Relaxed structures from a DFT study of the reaction O-H* + Ti(OiPr)4 → O-Ti(OiPr)3* + iPrOH (first ligand exchange) on hydroxylated monoclinic HfO2(-111), with 2.3 terminal OH and 2.3 bridging OH per nm²

They can include metastable forms and reference structures, such as a clean host or a free molecule. Learned potentials proposed many of the starting structures, and made any amorphous part.

A slab (C9H32Hf36O81Ti), relaxed in r2SCAN+rVV10 with the first 45 atoms held:
159
Lattice="11.8704 0 0 -4.9449 11.0328 0 0 0 30" pbc="T T F"
H 5.751 0.775 6.004
H 0.148 4.439 6
H 6.411 8.122 6.001
O 6.536 0.742 6.556
O 0.933 4.409 6.553
O 7.196 8.091 6.554
H 7.313 2.317 6.789
H 1.708 5.995 6.787
H -3.897 9.674 6.787
O 7.827 3.063 7.194
O 2.221 6.74 7.193
O -3.384 10.418 7.194
O 10.59 0.437 7.717
O 4.985 4.115 7.717
O -0.62 7.793 7.717
O 4.18 0.523 7.891
O -1.425 4.201 7.891
O 4.84 7.878 7.891
O 1.743 1.992 8.309
Hf 9.5 2.307 8.263
O 8.008 5.67 8.308
Hf 3.895 5.984 8.263
O 2.403 9.348 8.307
Hf -1.71 9.662 8.263
Hf 6.26 0.164 8.485
O 8.253 0.694 8.528
Hf 3.756 2.563 8.468
Hf 0.655 3.841 8.484
O 2.648 4.372 8.528
Hf -1.849 6.241 8.467
Hf 6.92 7.519 8.484
O -2.957 8.05 8.527
Hf 4.416 9.918 8.467
Hf 0.508 0.409 8.787
Hf 6.774 4.087 8.787
Hf 1.168 7.764 8.787
O 5.817 2.115 9.188
O 0.213 5.793 9.187
O 6.478 9.47 9.187
O -0.555 2.245 9.378
O 5.71 5.923 9.378
O 0.105 9.6 9.378
O 8.502 3.201 9.729
O 2.897 6.879 9.728
O -2.708 10.556 9.728
O 3.697 2.762 10.429
O -1.908 6.454 10.44
O 4.365 10.119 10.434
O 6.609 0.143 10.788
O 1.005 3.829 10.786
O 7.286 7.508 10.804
O 0.209 0.293 10.942
O 6.472 3.98 10.936
O 0.863 7.661 10.946
Hf 5.493 1.975 11.289
Hf -0.127 5.666 11.314
Hf 6.157 9.329 11.293
Hf -0.267 2.277 11.534
Hf 6 5.961 11.54
O 4.224 0.414 11.619
O -1.386 4.084 11.604
O 4.886 7.771 11.607
Hf 0.388 9.636 11.592
O 9.627 1.672 11.67
Hf 8.511 3.484 11.747
O 4.02 5.366 11.669
Hf 2.901 7.179 11.747
O -1.587 9.034 11.701
Hf -2.686 10.852 11.751
Hf 8.358 0.115 11.979
Hf 2.754 3.809 11.965
Hf -2.82 7.451 12.022
O 1.775 1.795 12.345
O 8.037 5.463 12.361
O 2.432 9.158 12.353
O 7.225 1.941 12.498
O 1.628 5.639 12.502
O -3.967 9.308 12.533
O 4.556 3.016 12.829
O 5.211 10.346 12.847
O -1.069 6.639 12.883
O -0.273 2.546 13.563
O 5.987 6.228 13.572
O 0.366 9.892 13.623
O 8.797 3.474 13.891
O 3.211 7.199 13.908
O 2.422 3.692 14.047
O -2.386 10.907 13.952
O -3.176 7.323 14.141
O 3.099 11.029 14.079
Hf 1.478 1.702 14.488
Hf 7.738 5.339 14.486
Hf 2.108 9.038 14.498
Hf -3.639 9.316 14.739
O 5.598 1.426 14.786
Hf 7.591 1.926 14.803
Hf 4.498 3.26 14.78
O 0 5.051 14.817
Hf 1.986 5.612 14.794
O 6.267 8.755 14.778
Hf 5.144 10.567 14.806
Hf -1.112 6.828 14.938
O 0.235 0.109 14.974
Hf -1.269 3.43 15.034
O 6.514 3.783 15
Hf 4.997 7.155 15.028
O 0.913 7.436 14.993
Hf -0.604 10.908 15.164
O 9.669 1.559 15.431
O 4.07 5.268 15.412
O -1.555 8.926 15.39
O 3.258 1.775 15.527
O 9.495 5.218 15.536
O 3.93 9.014 15.563
O 0.427 2.695 16.103
O 6.686 6.379 16.112
O 1.191 10.079 16.073
H 0.954 3.449 16.479
H 7.21 7.092 16.522
H 1.699 10.811 16.501
O 1.773 4.963 16.728
O 7.338 1.391 16.761
O -3.715 8.86 16.759
O -1.217 7.136 17.149
H 2.607 4.898 17.201
O -1.252 10.635 17.211
H 8.159 1.358 17.26
Ti -2.064 8.857 17.401
H -0.474 5.276 17.517
H 4.806 1.274 17.591
H 2.413 1.81 17.928
H 8.947 5.233 17.944
C -0.945 6.075 18.098
C 4.169 0.586 18.163
H 0.963 6.92 18.592
C 2.994 1.355 18.73
C -2.234 5.574 18.717
H 0.881 10.371 18.739
C 0.07 6.567 19.109
O -2.364 8.907 19.18
H 7.239 10.283 19.158
C 0.098 10.963 19.215
H 2.342 0.691 19.299
H -2.712 6.369 19.289
H 3.35 2.142 19.399
H -2.024 4.743 19.395
H 6.867 8.591 19.49
H -0.347 7.378 19.709
H 5.519 0.701 19.824
H 0.359 5.751 19.775
C 7.3 9.499 19.914
H -0.49 10.312 19.864
C -3.128 9.247 20.318
H -2.699 10.174 20.726
H 6.708 9.798 20.782
H 8.368 7.251 21.068
C -3.006 8.17 21.384
H -1.959 7.947 21.592
H -3.478 8.51 22.308

A slab (C9H32Hf36O81Ti), relaxed in r2SCAN+rVV10 with the first 45 atoms held:
159
Lattice="11.8704 0 0 -4.9449 11.0328 0 0 0 30" pbc="T T F"
H 5.751 0.775 6.004
H 0.148 4.439 6
H 6.411 8.122 6.001
O 6.536 0.742 6.556
O 0.933 4.409 6.553
O 7.196 8.091 6.554
H 7.313 2.317 6.789
H 1.708 5.995 6.787
H -3.897 9.674 6.787
O 7.827 3.063 7.194
O 2.221 6.74 7.193
O -3.384 10.418 7.194
O 10.59 0.437 7.717
O 4.985 4.115 7.717
O -0.62 7.793 7.717
O 4.18 0.523 7.891
O -1.425 4.201 7.891
O 4.84 7.878 7.891
O 1.743 1.992 8.309
Hf 9.5 2.307 8.263
O 8.008 5.67 8.308
Hf 3.895 5.984 8.263
O 2.403 9.348 8.307
Hf -1.71 9.662 8.263
Hf 6.26 0.164 8.485
O 8.253 0.694 8.528
Hf 3.756 2.563 8.468
Hf 0.655 3.841 8.484
O 2.648 4.372 8.528
Hf -1.849 6.241 8.467
Hf 6.92 7.519 8.484
O -2.957 8.05 8.527
Hf 4.416 9.918 8.467
Hf 0.508 0.409 8.787
Hf 6.774 4.087 8.787
Hf 1.168 7.764 8.787
O 5.817 2.115 9.188
O 0.213 5.793 9.187
O 6.478 9.47 9.187
O -0.555 2.245 9.378
O 5.71 5.923 9.378
O 0.105 9.6 9.378
O 8.502 3.201 9.729
O 2.897 6.879 9.728
O -2.708 10.556 9.728
O 3.698 2.76 10.428
O -1.908 6.458 10.439
O 4.365 10.124 10.435
O 6.612 0.142 10.789
O 1.005 3.829 10.784
O 7.286 7.511 10.804
O 0.208 0.292 10.943
O 6.473 3.98 10.937
O 0.863 7.662 10.946
Hf 5.496 1.973 11.286
Hf -0.128 5.666 11.313
Hf 6.155 9.331 11.294
Hf -0.269 2.278 11.534
Hf 6.001 5.963 11.54
O 4.225 0.413 11.618
O -1.388 4.084 11.597
O 4.885 7.771 11.602
Hf 0.389 9.636 11.593
O 9.626 1.673 11.678
Hf 8.509 3.485 11.749
O 4.023 5.365 11.671
Hf 2.902 7.178 11.745
O -1.585 9.034 11.703
Hf -2.686 10.851 11.751
Hf 8.357 0.116 11.988
Hf 2.753 3.808 11.96
Hf -2.82 7.452 12.023
O 1.777 1.793 12.341
O 8.037 5.467 12.359
O 2.432 9.156 12.353
O 7.223 1.941 12.502
O 1.628 5.64 12.499
O -3.967 9.309 12.537
O 4.556 3.007 12.825
O -1.069 6.638 12.882
O 5.205 10.339 12.852
O -0.261 2.567 13.557
O 5.991 6.237 13.572
O 0.373 9.9 13.628
O 8.796 3.487 13.893
O 3.215 7.197 13.905
O 2.426 3.696 14.04
O -2.379 10.906 13.951
O -3.169 7.328 14.144
O 3.086 11.023 14.093
Hf 1.476 1.704 14.481
Hf 7.741 5.342 14.486
Hf 2.118 9.031 14.492
Hf -3.635 9.317 14.745
O 5.603 1.433 14.83
Hf 7.615 1.932 14.82
Hf 4.5 3.265 14.769
O 0.003 5.052 14.816
Hf 1.988 5.611 14.79
O 6.276 8.752 14.793
Hf 5.145 10.565 14.811
Hf -1.107 6.827 14.937
O 0.243 0.108 14.967
Hf -1.268 3.43 15.036
O 6.511 3.79 14.988
Hf 5.001 7.154 15.032
O 0.916 7.437 14.988
Hf -0.603 10.916 15.158
O 9.691 1.542 15.362
O 4.072 5.267 15.413
O -1.542 8.931 15.4
O 3.254 1.78 15.519
O 9.499 5.221 15.534
O 3.93 9.004 15.563
O 0.429 2.695 16.098
O 6.686 6.375 16.117
O 1.199 10.07 16.086
H 0.957 3.45 16.473
H 7.21 7.085 16.531
H 1.746 10.735 16.542
O 1.776 4.959 16.723
O 7.483 1.601 16.811
O -3.703 8.856 16.771
O -1.208 7.131 17.143
H 2.613 4.898 17.192
O -1.262 10.658 17.21
H 6.687 1.865 17.279
Ti -2.049 8.857 17.399
H -0.481 5.262 17.496
H 4.478 1.452 17.634
H 2.063 1.647 17.86
H 8.945 5.234 17.935
C -0.942 6.062 18.085
C 3.949 0.659 18.183
H 0.981 6.877 18.568
C 2.643 1.236 18.686
C -2.23 5.562 18.707
H 0.821 10.732 18.843
C 0.088 6.536 19.091
H 2.049 0.46 19.171
O -2.31 8.876 19.184
C 4.866 0.14 19.275
H -2.702 6.351 19.292
H 6.964 9.265 19.289
H 2.833 2.03 19.412
H -2.02 4.719 19.369
H -0.313 7.35 19.698
H 0.37 5.712 19.75
H 5.164 0.963 19.928
H 7.27 7.62 19.861
H -0.582 10.414 19.875
C 7.361 8.678 20.119
C -3.055 9.036 20.373
H -2.997 10.099 20.649
H 6.759 8.871 21.009
H -2.478 7.162 21.296
C -2.432 8.232 21.503
H -1.386 8.511 21.643
H -2.967 8.425 22.435

A slab (C9H32Hf36O81Ti), relaxed in r2SCAN+rVV10 with the first 45 atoms held:
159
Lattice="11.8704 0 0 -4.9449 11.0328 0 0 0 30" pbc="T T F"
H 5.751 0.775 6.004
H 0.148 4.439 6
H 6.411 8.122 6.001
O 6.536 0.742 6.556
O 0.933 4.409 6.553
O 7.196 8.091 6.554
H 7.313 2.317 6.789
H 1.708 5.995 6.787
H -3.897 9.674 6.787
O 7.827 3.063 7.194
O 2.221 6.74 7.193
O -3.384 10.418 7.194
O 10.59 0.437 7.717
O 4.985 4.115 7.717
O -0.62 7.793 7.717
O 4.18 0.523 7.891
O -1.425 4.201 7.891
O 4.84 7.878 7.891
O 1.743 1.992 8.309
Hf 9.5 2.307 8.263
O 8.008 5.67 8.308
Hf 3.895 5.984 8.263
O 2.403 9.348 8.307
Hf -1.71 9.662 8.263
Hf 6.26 0.164 8.485
O 8.253 0.694 8.528
Hf 3.756 2.563 8.468
Hf 0.655 3.841 8.484
O 2.648 4.372 8.528
Hf -1.849 6.241 8.467
Hf 6.92 7.519 8.484
O -2.957 8.05 8.527
Hf 4.416 9.918 8.467
Hf 0.508 0.409 8.787
Hf 6.774 4.087 8.787
Hf 1.168 7.764 8.787
O 5.817 2.116 9.188
O 0.213 5.793 9.187
O 6.478 9.47 9.187
O -0.556 2.245 9.378
O 5.71 5.923 9.378
O 0.104 9.6 9.378
O 8.502 3.201 9.728
O 2.897 6.879 9.728
O -2.708 10.556 9.728
O 3.696 2.761 10.43
O -1.909 6.453 10.439
O 4.364 10.119 10.434
O 6.609 0.143 10.787
O 1.004 3.828 10.786
O 7.286 7.508 10.804
O 0.209 0.292 10.942
O 6.472 3.98 10.936
O 0.863 7.661 10.947
Hf 5.492 1.974 11.288
Hf -0.127 5.666 11.314
Hf 6.156 9.329 11.293
Hf -0.268 2.277 11.534
Hf 6 5.961 11.54
O 4.224 0.414 11.62
O -1.386 4.083 11.604
O 4.885 7.771 11.607
Hf 0.388 9.635 11.592
O 9.626 1.672 11.67
Hf 8.511 3.484 11.747
O 4.02 5.366 11.669
Hf 2.901 7.18 11.747
O -1.587 9.033 11.701
Hf -2.687 10.851 11.751
Hf 8.358 0.115 11.979
Hf 2.754 3.809 11.964
Hf -2.82 7.451 12.023
O 1.775 1.794 12.345
O 8.037 5.463 12.361
O 2.431 9.158 12.353
O 7.224 1.941 12.498
O 1.627 5.639 12.502
O -3.967 9.307 12.534
O 4.556 3.016 12.828
O 5.211 10.345 12.848
O -1.069 6.639 12.883
O -0.274 2.545 13.562
O 5.987 6.229 13.573
O 0.366 9.892 13.623
O 8.797 3.473 13.891
O 3.211 7.199 13.908
O 2.422 3.692 14.046
O -2.387 10.906 13.953
O -3.176 7.324 14.142
O 3.099 11.029 14.08
Hf 1.477 1.701 14.487
Hf 7.738 5.339 14.487
Hf 2.107 9.038 14.499
Hf -3.639 9.316 14.741
O 5.597 1.426 14.786
Hf 7.591 1.925 14.804
Hf 4.499 3.26 14.779
O 0 5.051 14.816
Hf 1.987 5.612 14.793
O 6.267 8.755 14.781
Hf 5.144 10.567 14.806
Hf -1.111 6.827 14.938
O 0.235 0.109 14.973
Hf -1.27 3.43 15.033
O 6.514 3.784 15
Hf 4.997 7.155 15.028
O 0.913 7.436 14.992
Hf -0.604 10.909 15.163
O 9.668 1.559 15.432
O 4.07 5.268 15.411
O -1.553 8.926 15.391
O 3.257 1.775 15.526
O 9.494 5.217 15.536
O 3.93 9.014 15.563
O 0.426 2.695 16.101
O 6.686 6.379 16.113
O 1.189 10.078 16.074
H 0.954 3.45 16.476
H 7.209 7.09 16.525
H 1.695 10.809 16.505
O 1.773 4.962 16.727
O 7.334 1.392 16.763
O -3.713 8.862 16.763
O -1.216 7.134 17.145
H 2.608 4.897 17.199
O -1.254 10.639 17.211
H 8.154 1.361 17.264
Ti -2.059 8.86 17.399
H -0.473 5.274 17.507
H 4.713 1.328 17.62
H 2.307 1.771 17.912
H 8.952 5.227 17.946
C -0.94 6.072 18.091
C 4.1 0.607 18.177
H 0.972 6.913 18.572
C 2.874 1.31 18.72
C -2.225 5.566 18.716
H 0.856 10.468 18.784
C 0.083 6.561 19.096
H 2.227 0.596 19.232
O -2.345 8.881 19.178
H 6.927 9.262 19.225
C 0.036 11.021 19.245
H -2.704 6.355 19.295
H 3.167 2.083 19.434
H -2.008 4.732 19.388
H -0.328 7.37 19.702
H 0.376 5.742 19.757
H 7.226 7.628 19.828
H 5.407 0.779 19.866
H -0.535 10.343 19.879
C 7.308 8.69 20.072
C -3.115 9.059 20.349
H -3.065 10.126 20.607
H 6.689 8.894 20.947
H -2.552 7.199 21.305
C -2.511 8.271 21.501
H -1.468 8.553 21.656
H -3.063 8.474 22.42

A slab (C9H32Hf36O81Ti), relaxed in r2SCAN+rVV10 with the first 45 atoms held:
159
Lattice="11.8704 0 0 -4.9449 11.0328 0 0 0 30" pbc="T T F"
H 5.751 0.775 6.004
H 0.148 4.439 6
H 6.411 8.122 6.001
O 6.536 0.742 6.556
O 0.933 4.409 6.553
O 7.196 8.091 6.554
H 7.313 2.317 6.789
H 1.708 5.995 6.787
H -3.897 9.674 6.787
O 7.827 3.063 7.194
O 2.221 6.74 7.193
O -3.384 10.418 7.194
O 10.59 0.437 7.717
O 4.985 4.115 7.717
O -0.62 7.793 7.717
O 4.18 0.523 7.891
O -1.425 4.201 7.891
O 4.84 7.878 7.891
O 1.743 1.992 8.309
Hf 9.5 2.307 8.263
O 8.008 5.67 8.308
Hf 3.895 5.984 8.263
O 2.403 9.348 8.307
Hf -1.71 9.662 8.263
Hf 6.26 0.164 8.485
O 8.253 0.694 8.528
Hf 3.756 2.563 8.468
Hf 0.655 3.841 8.484
O 2.648 4.372 8.528
Hf -1.849 6.241 8.467
Hf 6.92 7.519 8.484
O -2.957 8.05 8.527
Hf 4.416 9.918 8.467
Hf 0.508 0.409 8.787
Hf 6.774 4.087 8.787
Hf 1.168 7.764 8.787
O 5.817 2.115 9.188
O 0.213 5.793 9.187
O 6.478 9.47 9.187
O -0.555 2.245 9.378
O 5.71 5.923 9.378
O 0.105 9.6 9.378
O 8.502 3.201 9.729
O 2.897 6.879 9.728
O -2.708 10.556 9.728
O 3.697 2.762 10.429
O -1.909 6.454 10.439
O 4.365 10.119 10.434
O 6.609 0.143 10.788
O 1.005 3.829 10.786
O 7.286 7.508 10.804
O 0.209 0.293 10.942
O 6.472 3.98 10.937
O 0.863 7.661 10.946
Hf 5.493 1.975 11.288
Hf -0.127 5.666 11.314
Hf 6.157 9.329 11.293
Hf -0.268 2.277 11.534
Hf 6 5.962 11.54
O 4.224 0.414 11.619
O -1.386 4.083 11.604
O 4.886 7.771 11.606
Hf 0.388 9.636 11.592
O 9.626 1.672 11.671
Hf 8.511 3.484 11.747
O 4.021 5.367 11.67
Hf 2.901 7.18 11.747
O -1.587 9.034 11.701
Hf -2.686 10.851 11.752
Hf 8.358 0.115 11.979
Hf 2.754 3.809 11.964
Hf -2.82 7.451 12.023
O 1.775 1.794 12.344
O 8.037 5.463 12.362
O 2.431 9.158 12.353
O 7.225 1.941 12.498
O 1.628 5.64 12.502
O -3.967 9.307 12.534
O 4.556 3.016 12.828
O 5.211 10.344 12.848
O -1.069 6.639 12.882
O -0.274 2.545 13.562
O 5.988 6.231 13.573
O 0.367 9.893 13.623
O 8.797 3.473 13.891
O 3.212 7.2 13.908
O 2.422 3.692 14.046
O -2.386 10.906 13.953
O -3.175 7.325 14.143
O 3.1 11.029 14.08
Hf 1.478 1.702 14.487
Hf 7.738 5.339 14.486
Hf 2.108 9.039 14.499
Hf -3.638 9.317 14.742
O 5.597 1.426 14.787
Hf 7.591 1.925 14.803
Hf 4.499 3.26 14.779
O 0 5.052 14.816
Hf 1.987 5.612 14.793
O 6.268 8.756 14.783
Hf 5.144 10.567 14.806
Hf -1.111 6.828 14.938
O 0.235 0.11 14.973
Hf -1.27 3.43 15.033
O 6.514 3.784 14.999
Hf 4.997 7.155 15.028
O 0.914 7.436 14.992
Hf -0.603 10.91 15.164
O 9.669 1.559 15.432
O 4.07 5.268 15.411
O -1.552 8.926 15.392
O 3.257 1.775 15.526
O 9.495 5.217 15.535
O 3.93 9.015 15.563
O 0.426 2.696 16.101
O 6.685 6.378 16.113
O 1.19 10.078 16.074
H 0.954 3.45 16.476
H 7.209 7.089 16.527
H 1.696 10.81 16.505
O 1.774 4.963 16.727
O 7.333 1.392 16.762
O -3.711 8.865 16.765
O -1.216 7.132 17.143
H 2.608 4.898 17.199
O -1.253 10.64 17.212
H 8.153 1.36 17.263
Ti -2.057 8.86 17.399
H -0.483 5.267 17.501
H 4.696 1.339 17.624
H 2.283 1.756 17.898
H 8.936 5.246 17.934
C -0.948 6.067 18.087
C 4.087 0.614 18.179
H 0.97 6.891 18.577
C 2.851 1.307 18.712
C -2.236 5.565 18.708
H 0.858 10.504 18.8
C 0.076 6.546 19.097
H 2.209 0.59 19.229
O -2.34 8.879 19.179
H 6.931 9.286 19.239
C 4.966 0.004 19.253
H -2.705 6.349 19.301
H 3.133 2.089 19.421
H -2.027 4.717 19.365
H -0.331 7.358 19.701
H 0.359 5.724 19.757
H 7.226 7.641 19.812
H 5.367 0.797 19.886
H -0.546 10.342 19.873
C 7.313 8.698 20.074
C -3.107 9.055 20.352
H -3.049 10.12 20.616
H 6.697 8.889 20.955
H -2.557 7.186 21.3
C -2.508 8.258 21.5
H -1.463 8.532 21.655
H -3.058 8.461 22.42
